Relaxed structures: R-3m PdCoO2(0001) on R-3c Cr2O3(0001)

3 cells of PdCoO2(0001) on 1 of Cr2O3(0001), with [10-10] along [1-210]; the film is strained by +1.3% and +1.3% in the plane and −0.3% along its normal. The learned potential PET-MAD placed the film on the substrate, for up to three pairs of terminations. DFT then relaxed up to 6 Å on each side of the interface, with the rest of the substrate held and the rest of the film rigid, and the same atoms of each slab alone.

The interface (6 Co, 16 Cr, 36 O and 6 Pd atoms), relaxed in r2SCAN+rVV10:
64
Lattice="4.943 0 0 -2.4715 4.2808 0 0 0 40.96" pbc="T T F"
Cr -0.002 2.854 6.544
O 1.537 0.067 6.703
O 4.116 1.299 6.703
O 1.758 2.915 6.702
Cr 2.471 1.427 7.612
Cr 4.942 0 7.959
O 3.24 0.105 8.959
O 0.944 1.421 8.96
O 3.231 2.754 8.96
Cr -0.001 2.854 9.811
Cr 2.471 1.427 10.389
O -0.76 1.537 11.229
O 1.521 2.854 11.229
O -0.76 4.171 11.229
Cr 0 0 12.178
Cr 0 2.854 12.552
O 3.423 0 13.5
O 0.76 1.317 13.5
O -1.711 2.964 13.5
Cr 2.471 1.427 14.449
Cr 0 0 14.823
O 1.711 0.11 15.771
O 3.992 1.427 15.771
O 1.711 2.744 15.771
Cr 0 2.854 16.72
Cr 2.471 1.427 17.094
O 0.76 1.537 18.042
O -1.521 2.854 18.042
O 0.76 4.171 18.042
Cr 0 0 18.983
Cr 0 2.853 19.349
O 1.547 0.005 20.298
O 4.166 1.336 20.299
O 1.703 2.938 20.298
Cr 2.472 1.426 21.337
Cr -2.471 4.279 21.543
O 3.321 0.134 22.565
O 0.93 1.335 22.566
O 3.165 2.806 22.566
Cr 0 2.851 23.046
Pd 3.352 0.106 24.779
Pd 0.894 1.317 24.778
Pd 3.169 2.845 24.779
O 0.823 1.415 26.803
O 3.29 2.847 26.804
O 0.825 4.274 26.803
Co 4.117 1.418 27.752
Co 1.645 2.845 27.753
Co -0.826 4.272 27.753
O 2.47 1.418 28.693
O -0.003 2.845 28.692
O 2.47 4.272 28.693
Pd 2.47 1.418 30.686
Pd -0.001 2.845 30.686
Pd 2.47 4.272 30.686
O 2.471 1.417 32.651
O 0 2.844 32.651
O 2.471 4.271 32.651
Co 0.825 1.416 33.621
Co 3.297 2.843 33.621
Co 0.825 4.27 33.621
O 4.121 1.416 34.471
O 1.65 2.843 34.471
O -0.822 4.27 34.471

The strained slab of R-3m PdCoO2(0001) alone (6 Co, 12 O and 6 Pd atoms), relaxed in r2SCAN+rVV10:
24
Lattice="4.943 0 0 -2.4715 4.2808 0 0 0 23.04" pbc="T T F"
Pd 0.824 1.415 6.669
Pd 3.295 2.842 6.669
Pd 0.824 4.269 6.669
O 0.822 1.414 8.701
O 3.293 2.841 8.701
O 0.822 4.268 8.701
Co 4.117 1.414 9.644
Co 1.646 2.841 9.644
Co -0.826 4.268 9.644
O 2.47 1.414 10.591
O -0.002 2.841 10.591
O 2.469 4.268 10.591
Pd 2.47 1.414 12.589
Pd -0.001 2.841 12.589
Pd 2.47 4.268 12.589
O 2.471 1.413 14.554
O 0 2.84 14.554
O 2.471 4.267 14.554
Co 0.825 1.412 15.523
Co 3.296 2.839 15.523
Co 0.825 4.266 15.523
O 4.121 1.412 16.374
O 1.65 2.839 16.374
O -0.822 4.266 16.374
